Relaxed structures: C2/m CuAl(10-1) on R-3c Al2O3(0001)

2 cells of CuAl(10-1) on 4 of Al2O3(0001), with [010] along [10-10]; the film is strained by +1.2% and −3.0% in the plane and +0.8% along its normal. The learned potential PET-MAD placed the film on the substrate, for up to three pairs of terminations. DFT then relaxed up to 6 Å on each side of the interface, with the rest of the substrate held and the rest of the film rigid, and the same atoms of each slab alone.

The strained slab of C2/m CuAl(10-1) alone (40 Al and 40 Cu atoms), relaxed in r2SCAN+rVV10:
80
Lattice="0 8.2256 0 -9.4981 0 0 0 0 26.88" pbc="T T F"
Al -2.932 1.364 6.895
Al -3.378 4.112 6.961
Al -0.985 3.35 7.448
Al -1.155 7.581 7.387
Cu -8.105 7.53 7.746
Cu -8.084 3.403 7.763
Al -5.631 3.38 8.019
Al -5.611 7.541 8.239
Al -9.139 1.337 8.519
Al -9.164 5.479 8.47
Cu -6.819 1.366 8.7
Cu -6.832 5.464 8.672
Cu -4.422 5.446 8.809
Cu -1.994 5.443 8.764
Cu -4.398 1.374 8.868
Cu -1.904 1.374 9.143
Al -3.189 7.512 9.538
Al -3.184 3.412 9.668
Cu -0.627 3.439 9.94
Cu -0.667 7.498 9.883
Al -7.672 3.426 10.141
Al -7.708 7.502 10.139
Al -5.899 1.366 10.908
Al -5.877 5.457 10.885
Cu -3.298 5.476 11.095
Cu -3.356 1.35 11.162
Al -0.707 5.47 11.337
Al -0.695 1.357 11.396
Cu -2.026 3.414 12.082
Cu -2.029 7.524 12.076
Cu -9.1 3.425 12.249
Al -4.351 3.431 12.206
Cu -9.108 7.52 12.232
Al -4.35 7.514 12.177
Cu -6.667 3.418 12.361
Cu -6.671 7.527 12.362
Al -7.944 1.36 13.029
Al -7.944 5.473 13.029
Cu -5.374 1.365 13.314
Cu -5.374 5.478 13.314
Al -2.843 1.346 13.521
Al -2.843 5.459 13.521
Al -1.075 3.432 14.311
Al -1.075 7.544 14.311
Cu -8.042 3.414 14.517
Cu -8.042 7.527 14.517
Al -5.468 3.421 14.803
Al -5.468 7.534 14.803
Cu -6.76 1.361 15.418
Cu -6.76 5.474 15.418
Cu -4.316 1.363 15.594
Cu -4.316 5.476 15.594
Al -9.071 1.364 15.672
Al -9.071 5.477 15.672
Cu -1.909 1.365 15.801
Cu -1.909 5.478 15.801
Al -3.249 3.421 16.501
Al -3.249 7.534 16.501
Cu -0.573 3.42 16.64
Cu -0.573 7.532 16.64
Al -7.519 3.417 16.932
Al -7.519 7.53 16.932
Al -5.723 1.36 17.622
Al -5.723 5.473 17.622
Cu -3.309 1.363 18.096
Cu -3.309 5.476 18.096
Al -0.783 1.365 18.287
Al -0.783 5.478 18.287
Cu -1.989 3.42 18.662
Cu -1.989 7.532 18.662
Cu -9.051 3.421 18.917
Cu -9.051 7.534 18.917
Cu -6.62 3.421 19.181
Cu -6.62 7.534 19.181
Al -4.24 3.421 19.296
Al -4.24 7.534 19.296
Al -7.871 1.365 19.531
Al -7.871 5.478 19.531
Cu -5.4 1.365 19.974
Cu -5.4 5.478 19.974
